Relaxed structures: amorphous Al39Si35Mg26 oxide

A learned potential made each cell by melting and quenching, and set its density. DFT then relaxed only the atoms.

A cell of the glass (Al12Mg8O48Si11), relaxed in r2SCAN:
79
Lattice="10.0145 0 0 0 10.0145 0 0 0 10.0145" pbc="T T T"
Si 3.015 0.788 0.245
O 9.254 1.176 0.346
Si 9.388 4.771 0.29
O 9.016 6.339 0.346
O 0.965 4.262 0.422
O 7.822 8.717 0.71
O 3.267 9.34 0.827
O 6.381 1.345 1.005
Mg 0.853 2.199 1.01
Al 7.878 0.429 1.125
Al 3.104 7.664 1.218
O 6.147 4.641 1.316
O 2.783 1.92 1.393
Si 4.604 5.12 1.397
O 8.635 4.138 1.608
O 4.506 6.691 1.583
Si 7.294 4.513 2.451
Mg 7.854 7.994 2.532
O 3.916 4.236 2.574
O 2.3 7.871 2.74
O 8.293 0.173 2.839
O 0.992 0.306 2.84
Mg 3.729 2.293 3.071
O 7.273 6.036 3.218
Al 2.527 9.524 3.336
O 3.966 0.46 3.524
Si 9.674 9.854 3.621
O 6.95 3.513 3.65
O 6.258 8.216 3.787
O 9.508 8.208 3.894
O 9.61 3.712 4.137
Al 3.549 4.793 4.2
O 1.869 5.326 4.2
Si 6.14 6.699 4.308
Mg 1.323 7.266 4.292
O 4.743 5.993 4.514
Mg 5.38 9.756 4.539
O 3.426 3.238 4.976
Al 8.084 3.258 4.967
Si 0.596 4.633 4.976
O 9.759 0.532 5.08
O 2.249 8.944 5.051
O 9.961 6.029 5.584
O 7.536 1.73 5.719
Mg 8.718 7.553 5.715
O 6.868 6.732 5.797
Si 8.611 0.618 6.213
O 0.989 3.799 6.328
O 7.857 9.213 6.347
O 4.587 9.436 6.311
Si 2.926 9.581 6.429
Al 2.539 2.867 6.49
O 8.235 4.096 6.491
O 2.548 1.132 6.608
Al 9.551 5.015 7.355
Si 6.801 6.432 7.44
Mg 6.144 9.334 7.494
O 9.316 1.162 7.575
O 2.341 8.615 7.598
O 5.662 5.375 7.684
O 8.439 6.451 7.713
Mg 7.827 2.71 7.933
O 3.102 3.871 7.891
O 0.998 5.853 8.11
O 6.816 0.774 8.508
Al 4.731 4.185 8.504
O 6.623 7.712 8.455
Al 1.361 7.57 8.563
O 5.99 3.06 8.895
O 8.986 4.079 8.888
O 9.884 8.582 8.851
Al 0.022 0.375 8.982
O 4.279 1.16 9.307
Al 2.166 5.047 9.287
O 1.614 0.929 9.437
Al 8.339 7.666 9.373
Si 5.837 1.549 9.518
O 2.285 6.84 9.902
O 3.889 4.714 9.995

A cell of the glass (Al12Mg8O48Si11), relaxed in r2SCAN:
79
Lattice="10.0145 0 0 0 10.0145 0 0 0 10.0145" pbc="T T T"
O 8.456 7.818 0.044
O 1.366 3.177 0.237
Si 9.822 3.776 0.345
Si 0.066 7.951 0.367
O 8.957 2.403 0.6
O 3.771 7.561 0.568
Mg 0.599 1.186 0.701
Si 2.896 3.431 0.792
Si 7.299 8.707 0.838
O 2.891 5.073 1.143
O 9.692 4.761 1.595
O 6.271 7.714 1.626
Si 4.664 8.047 1.833
O 7.976 9.837 1.799
O 2.918 2.395 2.02
O 0.15 7.824 1.987
Mg 7.631 1.787 2.141
O 4.558 9.613 2.168
O 6.969 3.993 2.268
O 0.809 1.019 2.681
Al 8.617 4.253 2.87
Al 3.297 5.582 2.866
O 4.141 7.129 3.119
O 4.438 4.341 3.182
Si 1.97 1.981 3.338
Mg 9.53 9.565 3.281
O 5.789 2.024 3.365
Si 5.853 3.684 3.419
Al 0.241 6.732 3.354
Al 4.645 0.655 3.528
O 8.714 2.682 3.614
O 1.713 5.825 3.59
O 8.818 5.724 3.857
O 1.596 3.34 4.086
O 3.064 1.091 4.17
O 0.201 8.11 4.472
O 8.057 0.252 4.681
O 6.504 4.373 4.819
Al 7.482 5.94 4.994
O 6.748 7.504 5.018
O 5.071 9.651 4.956
Al 8.799 1.826 5.14
Al 1.701 4.761 5.189
Mg 4.231 7.497 5.164
Al 6.775 9.247 5.299
O 3.345 5.387 5.599
O 0.385 1.397 5.703
O 2.517 8.365 5.798
Si 0.962 7.841 5.922
Mg 3.242 0.192 5.95
O 0.854 6.192 6.066
O 8.108 2.773 6.473
O 1.237 3.798 6.677
O 7.622 5.605 6.724
Al 6.84 4.014 6.776
Si 1.206 2.174 6.902
O 4.888 6.771 7.032
O 2.629 1.518 7.137
Si 3.994 5.431 7.08
O 0.115 8.436 7.121
O 6.768 9.123 7.09
O 4.96 4.081 7.214
Mg 6.724 7.205 7.312
Mg 0.703 5.367 7.857
O 5.362 1.162 8.037
Mg 9.781 9.953 8.125
O 0.231 1.864 8.209
Si 6.577 0.168 8.32
Al 8.526 2.595 8.336
O 2.915 5.558 8.323
O 8.024 0.848 8.486
Al 5.174 2.827 8.526
O 6.875 3.364 8.526
O 9.402 4.271 8.888
O 0.995 6.79 9.67
O 6.344 9.304 9.668
O 4.077 3.13 9.804
Al 2.724 6.392 9.878
O 0.485 9.445 9.918

A cell of the glass (Al12Mg8O48Si11), relaxed in r2SCAN:
79
Lattice="10.0145 0 0 0 10.0145 0 0 0 10.0145" pbc="T T T"
O 6.112 5.112 0.119
Al 1.128 2.075 0.548
Al 6.717 3.528 0.466
O 9.153 5.615 0.547
Si 8.4 7.071 0.473
Si 5.802 6.57 0.642
O 2.908 2.2 0.724
O 5.376 2.464 0.788
O 9.351 8.337 0.863
Si 8.988 0.003 0.958
O 0.536 0.481 1.187
Mg 1.451 8.609 1.249
O 0.323 3.34 1.418
O 3.421 8.824 1.547
O 7.128 7.096 1.553
Si 9.224 4.413 1.709
O 4.593 6.574 1.686
O 7.722 3.794 1.94
O 7.942 0.272 2.144
Mg 4.048 2.814 2.349
O 2.448 5.318 2.584
Si 3.991 5.758 2.928
O 9.66 5.324 3.019
O 4.856 4.433 3.117
O 1.172 7.547 3.101
Al 4.154 8.675 3.125
Al 6.725 0.358 3.373
Si 1.153 5.959 3.39
O 5.333 1.553 3.46
O 5.908 8.815 3.545
Mg 7.268 7.285 3.938
Mg 6.686 3.621 3.951
O 3.907 7.057 3.999
O 3.305 9.944 3.99
O 3.171 2.657 4.354
Si 4.02 1.261 4.547
O 0.088 0.619 4.641
O 8.572 3.014 4.687
O 6.828 5.53 4.688
Mg 0.74 8.791 4.715
O 1.271 5.21 4.846
O 9.036 7.589 4.918
O 7.48 0.633 4.952
Mg 9.143 4.891 5.148
Si 8.899 1.486 5.183
Al 2.503 4.003 5.444
O 5.81 3.331 5.835
Al 3.564 7.118 5.845
O 3.79 5.281 5.856
O 4.604 0.935 6.003
Al 5.633 5.04 5.961
O 2.089 7.967 6.098
Mg 6.187 9.667 6.308
O 1.567 3.086 6.562
Si 8.825 7.455 6.558
O 4.827 7.932 6.738
O 7.319 8.11 6.77
O 9.265 1.707 6.889
O 8.909 5.839 6.861
Al 5.352 2.173 7.049
O 1.659 0.463 7.265
Si 0.927 1.866 7.386
O 9.859 8.324 7.415
O 6.122 5.611 7.497
O 6.653 1.14 7.568
Al 1.52 8.768 7.606
Al 6.108 7.311 7.848
Mg 7.823 5.113 8.34
Al 8.105 1.659 8.352
O 4.337 2.719 8.364
O 0.649 2.262 8.918
O 7.733 3.247 9.067
O 7.654 7.056 9.083
O 2.216 8.417 9.218
O 4.403 0.337 9.448
O 5.213 7.62 9.506
O 8.442 0.499 9.58
Si 4.228 1.894 9.738
Al 3.82 8.794 9.844

A cell of the glass (Al12Mg8O48Si11), relaxed in r2SCAN:
79
Lattice="10.0145 0 0 0 10.0145 0 0 0 10.0145" pbc="T T T"
O 6.457 0.33 0.044
O 4.607 7.963 0.234
Mg 0.455 1.76 0.422
Al 0.986 7.492 0.56
Al 8.463 3.632 0.665
O 0.191 3.66 0.755
O 7.346 7.232 0.927
Si 3.797 9.212 0.856
O 8.416 1.805 0.962
Al 1.613 4.651 1.018
O 2.312 8.726 1.279
Si 7.17 0.87 1.431
Al 6.44 5.798 1.365
O 9.929 8.608 1.523
O 1.602 6.235 1.802
O 7.512 4.488 1.864
O 1.558 1.136 1.952
O 2.618 3.615 1.972
Al 8.353 8.078 2.047
O 4.523 9.628 2.3
O 6.091 1.745 2.381
O 7.474 9.586 2.367
O 5.214 6.091 2.558
Al 1.191 9.452 2.585
Si 2.259 2.346 2.845
Si 4.908 0.904 3.185
O 3.629 1.785 3.524
Mg 7.299 3.543 3.538
Al 1.835 6.51 3.512
O 8.186 7.319 3.604
O 1.709 8.207 3.755
O 8.614 2.245 3.859
O 0.251 0.193 4.025
O 1.218 2.703 4.043
Si 4.859 5.786 4.089
Mg 6.625 8.506 4.205
O 3.22 5.722 4.345
Si 9.946 1.738 4.506
O 5.498 4.34 4.536
O 0.549 5.785 4.484
O 5.52 0.302 4.593
Al 8.886 6.205 4.819
O 5.509 7.003 5.006
O 7.933 4.815 5.195
Mg 0.515 8.661 5.179
Mg 1.886 4.7 5.612
O 7.401 9.593 5.926
O 6.656 2.313 5.96
Al 6.556 4.052 5.952
O 9.004 7.569 6.046
Si 6.224 0.783 6.06
O 0.033 1.706 6.156
O 2.251 3.123 6.663
O 1.73 8.892 6.674
Mg 5.491 6.806 6.944
Si 8.129 8.545 7.025
O 1.444 6.205 7.119
Si 0.913 2.548 7.29
O 5.399 0.46 7.388
O 5.925 4.854 7.377
Si 2.225 7.566 7.541
O 3.766 7.179 7.73
O 6.923 7.825 7.815
O 0.114 3.805 7.916
O 9.146 9.341 7.971
Al 0.833 9.663 8.05
O 1.011 1.34 8.518
Al 0.798 5.282 8.544
Si 6.108 4.154 8.881
O 1.601 8.256 8.948
Al 5.146 1.113 9.004
O 5.255 2.821 9.02
O 7.653 3.927 9.188
O 2.337 5.09 9.49
Mg 3.88 6.263 9.567
Mg 6.444 8.349 9.649
O 0.015 6.316 9.695
O 3.778 0.447 9.854
O 5.551 5.332 9.89

A cell of the glass (Al12Mg8O48Si11), relaxed in r2SCAN:
79
Lattice="10.0145 0 0 0 10.0145 0 0 0 10.0145" pbc="T T T"
O 7.776 6.977 0.1
Al 0.64 2.634 0.188
O 5.925 8.818 0.28
O 4.099 1.278 0.438
Mg 4.359 7.558 0.363
O 4.76 4.135 0.484
O 2.913 8.955 0.543
O 1.5 1.11 0.613
Si 7.461 8.419 0.635
Si 2.928 0.442 1.16
O 8.109 4.446 1.219
O 8.085 1.482 1.469
O 0.377 3.381 1.747
O 3.696 6.238 1.665
O 0.447 8.955 1.87
Al 4.241 4.426 2.143
O 9.831 6.364 2.191
Mg 7.224 3.057 2.319
O 7.697 8.694 2.288
Al 9.351 4.724 2.483
Mg 9.205 0.38 2.632
O 2.949 3.16 2.697
O 3.09 0.544 2.804
Si 0.444 7.659 2.828
O 5.413 3.245 2.906
Al 1.285 3.062 3.215
Si 3.42 6.787 3.177
O 1.899 7.316 3.503
Al 4.209 2.226 3.647
O 4.342 8.033 3.57
O 8.1 4.216 3.709
O 3.914 5.365 3.824
O 7.171 6.607 3.836
Si 7.76 8.087 3.838
O 0.475 1.648 3.967
O 7.985 1.38 4.118
O 0.646 4.434 4.054
O 9.461 8.2 4.118
Al 3.717 9.527 4.12
O 4.975 0.739 4.39
Si 7.502 5.295 4.776
O 7.024 8.985 4.917
Al 6.649 0.654 5.041
Si 9.288 1.648 5.125
O 3.979 2.989 5.325
Al 4.477 4.738 5.37
O 6.195 4.767 5.527
O 2.641 9.419 5.572
Al 9.987 4.516 5.681
O 8.718 5.704 5.758
Mg 0.557 9.023 5.978
O 9.371 0.405 6.093
O 9.133 2.974 6.052
O 6.391 1.688 6.426
O 3.762 5.908 6.402
Al 4.734 2.178 6.729
O 1.162 4.671 6.904
Si 2.942 9.486 7.207
O 3.904 0.766 7.547
Mg 7.72 2.731 7.629
O 3.854 8.233 7.716
Si 3.699 6.595 7.807
O 1.462 9.31 7.845
O 4.674 3.398 7.978
Si 1.253 4.981 8.46
O 7.225 4.443 8.636
O 2.326 6.227 8.627
O 4.904 6.258 8.841
O 6.859 1.413 9.04
Al 5.535 4.593 8.987
Mg 5.28 0.329 9.234
O 9.329 2.036 9.212
O 9.898 5.347 9.168
O 1.794 3.612 9.27
Mg 3.592 2.902 9.551
Al 8.271 5.338 9.765
Si 8.159 1.138 9.918
Mg 0.926 9.21 9.881
O 8.541 9.51 9.92

A cell of the glass (Al12Mg8O48Si11), relaxed in r2SCAN:
79
Lattice="10.0145 0 0 0 10.0145 0 0 0 10.0145" pbc="T T T"
O 8.903 2.37 0.139
Si 5.358 1.658 0.62
O 0.71 7.37 0.661
O 6.402 0.444 0.926
Si 2.366 1.171 0.854
O 8.466 8.903 0.882
Al 1.779 4.114 1.021
Al 2.232 8.132 1.117
Mg 4.517 6.182 1.194
O 3.928 1.213 1.254
O 1.524 2.414 1.486
O 5.787 2.987 1.461
Al 9.506 2.845 1.632
O 0.119 4.558 1.559
O 1.684 9.85 1.601
O 3.061 4.862 1.857
Al 6.917 9.003 1.865
O 6.052 7.421 1.97
O 3.125 7.271 2.326
O 8.118 3.641 2.671
Si 6.482 3.541 2.785
O 5.904 5.057 2.947
O 9.484 1.566 2.954
Al 0.704 0.27 3.144
Mg 9.175 5.257 3.361
Al 2.646 5.831 3.365
Si 6.304 6.623 3.418
O 6.991 9.512 3.51
O 0.173 8.722 3.725
O 0.866 6.091 3.764
O 7.86 6.691 3.8
O 6.501 2.442 4.007
O 1.859 0.877 4.21
Al 8.367 2.276 4.226
O 5.236 7.014 4.548
Mg 5.822 0.639 4.608
O 3.356 4.76 4.625
Si 0.797 7.488 4.656
Mg 8.294 8.703 4.737
O 2.372 7.537 4.983
O 4.131 9.627 4.957
O 8.765 3.828 5.161
Si 2.922 0.671 5.362
O 8.478 0.971 5.42
O 3.764 2.095 5.358
Al 4.006 7.917 5.39
Si 3.43 3.656 5.783
O 9.726 7.493 5.834
O 7.12 8.5 6.46
O 2.274 0.142 6.734
O 5.798 0.84 6.659
O 2.109 3.645 6.66
Si 8.239 4.264 6.651
O 4.78 3.862 6.798
O 7.255 5.522 6.796
Al 8.587 1.468 7.074
Mg 8.385 7.112 7.145
O 4.198 7.387 7.092
O 7.447 2.903 7.209
Mg 5.364 5.69 7.319
Al 5.677 2.442 7.448
Si 6.505 9.598 7.454
O 0.2 1.83 7.611
O 9.497 4.521 7.659
Al 0.935 3.474 7.875
Al 1.257 0.442 8.102
O 7.77 0.345 8.161
O 5.554 8.966 8.604
Si 4.411 7.785 8.689
O 0.167 9.343 8.937
O 8.839 6.996 9.032
O 5.343 2.105 9.101
O 4.997 6.361 9.244
O 2.244 1.182 9.296
O 1.471 4.293 9.333
Mg 9.821 5.38 9.635
O 3.228 8.253 9.674
Si 9.556 8.177 9.882
Mg 8.197 0.673 10.009
